Relaxed surfaces of SiGeLi2Rh2Pt2 (P-4m2)

Miller indices refer to the conventional cell with roughly a = 4.2 Å, c = 5.9 Å. A slab's termination, or an adsorbate's site, needn't be the most stable one. Unless it was free, the lattice is the bulk crystal's, which may come from another functional.

A (112) slab (4 Ge, 8 Li, 8 Pt, 8 Rh and 4 Si atoms), relaxed in RPBE:
32
Lattice="5.85 0 0 0 8.5363 0 0 0 20.8167" pbc="T T F"
Li 5.802 6.709 6.538
Li 5.817 2.439 6.641
Ge 2.905 2.447 7.14
Pt 4.306 0.254 7.329
Si 2.922 6.702 7.332
Rh 1.509 0.245 7.357
Rh 1.481 4.63 7.409
Pt 4.34 4.623 7.395
Ge 0.016 0.336 9.345
Rh 4.422 2.482 9.348
Rh 4.441 6.695 9.344
Li 2.933 0.32 9.381
Pt 1.49 2.486 9.356
Si 0.02 4.576 9.383
Li 2.936 4.592 9.418
Pt 1.462 6.69 9.353
Li 0.011 2.458 11.398
Si 2.945 2.474 11.434
Li 0.008 6.73 11.436
Rh 1.517 0.355 11.473
Pt 4.387 0.36 11.464
Rh 1.497 4.568 11.469
Pt 4.415 4.564 11.461
Ge 2.941 6.715 11.472
Pt 1.415 2.427 13.421
Rh 4.406 2.421 13.408
Si 5.847 0.348 13.484
Pt 1.381 6.796 13.488
Rh 4.434 6.806 13.46
Ge 5.83 4.604 13.677
Li 2.892 4.611 14.175
Li 2.877 0.341 14.278

A (112) slab with O added as an adsorbate (4 Ge, 8 Li, 1 O, 8 Pt, 8 Rh and 4 Si atoms), relaxed in RPBE with the first 16 atoms held:
33
Lattice="5.85 0 0 0 8.5363 0 0 0 20.8167" pbc="T T F"
Li 5.802 6.709 5.288
Li 5.817 2.439 5.391
Ge 2.905 2.447 5.89
Rh 1.509 0.245 6.107
Pt 4.306 0.254 6.079
Pt 4.34 4.623 6.145
Si 2.922 6.702 6.082
Rh 1.481 4.63 6.159
Ge 0.016 0.336 8.095
Li 2.933 0.32 8.131
Pt 1.49 2.486 8.106
Rh 4.422 2.482 8.098
Si 0.02 4.576 8.133
Pt 1.462 6.69 8.103
Rh 4.441 6.695 8.094
Li 2.936 4.592 8.168
Rh 1.515 0.355 10.244
Pt 4.405 0.363 10.235
Li 0.004 2.46 10.15
Si 2.955 2.471 10.162
Rh 1.501 4.578 10.21
Pt 4.409 4.557 10.199
Li 0 6.734 10.19
Ge 2.944 6.733 10.197
Pt 1.425 2.433 12.141
Rh 4.366 2.519 12.149
Rh 4.375 6.657 12.193
Pt 1.381 6.802 12.238
Si 0.007 0.31 12.293
Ge 5.826 4.596 12.408
Li 2.839 4.591 13.01
Li 2.912 0.374 13.246
O 4.737 0.674 13.471

A (112) slab with O added as an adsorbate (4 Ge, 8 Li, 1 O, 8 Pt, 8 Rh and 4 Si atoms), relaxed in RPBE with the first 16 atoms held:
33
Lattice="5.85 0 0 0 8.5363 0 0 0 20.8167" pbc="T T F"
Li 5.802 6.709 5.288
Li 5.817 2.439 5.391
Ge 2.905 2.447 5.89
Rh 1.509 0.245 6.107
Pt 4.306 0.254 6.079
Pt 4.34 4.623 6.145
Si 2.922 6.702 6.082
Rh 1.481 4.63 6.159
Ge 0.016 0.336 8.095
Li 2.933 0.32 8.131
Pt 1.49 2.486 8.106
Rh 4.422 2.482 8.098
Si 0.02 4.576 8.133
Pt 1.462 6.69 8.103
Rh 4.441 6.695 8.094
Li 2.936 4.592 8.168
Rh 1.52 0.353 10.241
Pt 4.409 0.357 10.228
Li 0.002 2.459 10.155
Si 2.948 2.462 10.154
Rh 1.503 4.562 10.216
Pt 4.412 4.574 10.206
Ge 2.949 6.725 10.203
Li 5.846 6.73 10.184
Rh 4.328 2.513 12.139
Pt 1.409 2.412 12.173
Rh 4.393 6.677 12.211
Pt 1.377 6.782 12.204
Si 0.018 0.367 12.286
Ge 5.818 4.581 12.414
Li 2.837 4.616 13.002
Li 2.883 0.285 13.256
O 4.72 0.111 13.463

A (112) slab with CO added as an adsorbate (1 C, 4 Ge, 8 Li, 1 O, 8 Pt, 8 Rh and 4 Si atoms), relaxed in RPBE with the first 16 atoms held:
34
Lattice="5.85 0 0 0 8.5363 0 0 0 20.8167" pbc="T T F"
Li 5.802 6.709 5.288
Li 5.817 2.439 5.391
Ge 2.905 2.447 5.89
Rh 1.509 0.245 6.107
Pt 4.306 0.254 6.079
Pt 4.34 4.623 6.145
Si 2.922 6.702 6.082
Rh 1.481 4.63 6.159
Ge 0.016 0.336 8.095
Li 2.933 0.32 8.131
Pt 1.49 2.486 8.106
Rh 4.422 2.482 8.098
Si 0.02 4.576 8.133
Pt 1.462 6.69 8.103
Rh 4.441 6.695 8.094
Li 2.936 4.592 8.168
Li 0.008 2.452 10.134
Rh 1.52 0.347 10.214
Pt 4.388 0.301 10.243
Si 2.964 2.468 10.183
Rh 1.502 4.572 10.208
Pt 4.411 4.599 10.218
Li 0.005 6.724 10.212
Ge 2.926 6.711 10.214
Rh 4.441 2.422 12.135
Si 0.031 0.388 12.223
Pt 1.454 2.422 12.156
Pt 1.377 6.805 12.247
Ge 0.015 4.558 12.383
Rh 4.388 6.823 12.46
Li 2.936 4.579 12.95
Li 2.902 0.402 13.076
C 3.974 6.751 14.274
O 3.797 6.724 15.429

A (112) slab with CO added as an adsorbate (1 C, 4 Ge, 8 Li, 1 O, 8 Pt, 8 Rh and 4 Si atoms), relaxed in RPBE with the first 16 atoms held:
34
Lattice="5.85 0 0 0 8.5363 0 0 0 20.8167" pbc="T T F"
Li 5.802 6.709 5.288
Li 5.817 2.439 5.391
Ge 2.905 2.447 5.89
Rh 1.509 0.245 6.107
Pt 4.306 0.254 6.079
Pt 4.34 4.623 6.145
Si 2.922 6.702 6.082
Rh 1.481 4.63 6.159
Ge 0.016 0.336 8.095
Li 2.933 0.32 8.131
Pt 1.49 2.486 8.106
Rh 4.422 2.482 8.098
Si 0.02 4.576 8.133
Pt 1.462 6.69 8.103
Rh 4.441 6.695 8.094
Li 2.936 4.592 8.168
Li 0.014 2.453 10.125
Rh 1.516 0.325 10.229
Pt 4.389 0.321 10.228
Si 2.952 2.472 10.185
Rh 1.498 4.591 10.214
Pt 4.416 4.592 10.205
Li 0.035 6.727 10.24
Ge 2.936 6.712 10.215
Pt 1.431 2.43 12.145
Rh 4.442 2.427 12.123
Si 0.014 0.375 12.242
Ge 5.846 4.586 12.414
Pt 1.455 6.816 12.409
Rh 4.369 6.804 12.369
Li 2.933 4.494 12.983
Li 2.927 0.504 13.113
C 3.067 6.781 13.87
O 3.006 6.798 15.06

A (112) slab with CO added as an adsorbate (1 C, 4 Ge, 8 Li, 1 O, 8 Pt, 8 Rh and 4 Si atoms), relaxed in RPBE with the first 16 atoms held:
34
Lattice="5.85 0 0 0 8.5363 0 0 0 20.8167" pbc="T T F"
Li 5.802 6.709 5.288
Li 5.817 2.439 5.391
Ge 2.905 2.447 5.89
Rh 1.509 0.245 6.107
Pt 4.306 0.254 6.079
Pt 4.34 4.623 6.145
Si 2.922 6.702 6.082
Rh 1.481 4.63 6.159
Ge 0.016 0.336 8.095
Li 2.933 0.32 8.131
Pt 1.49 2.486 8.106
Rh 4.422 2.482 8.098
Si 0.02 4.576 8.133
Pt 1.462 6.69 8.103
Rh 4.441 6.695 8.094
Li 2.936 4.592 8.168
Rh 1.514 0.393 10.227
Pt 4.385 0.408 10.228
Li 0.035 2.467 10.198
Si 2.941 2.481 10.169
Rh 1.497 4.544 10.217
Pt 4.412 4.537 10.209
Li 0.011 6.739 10.163
Ge 2.948 6.721 10.219
Si 0.015 0.337 12.237
Pt 1.396 6.801 12.207
Rh 4.468 6.806 12.174
Pt 1.497 2.422 12.326
Rh 4.355 2.432 12.307
Ge 5.847 4.626 12.41
Li 2.934 4.74 12.99
Li 2.926 0.199 13.122
C 3.056 2.469 13.817
O 3.004 2.498 15.008
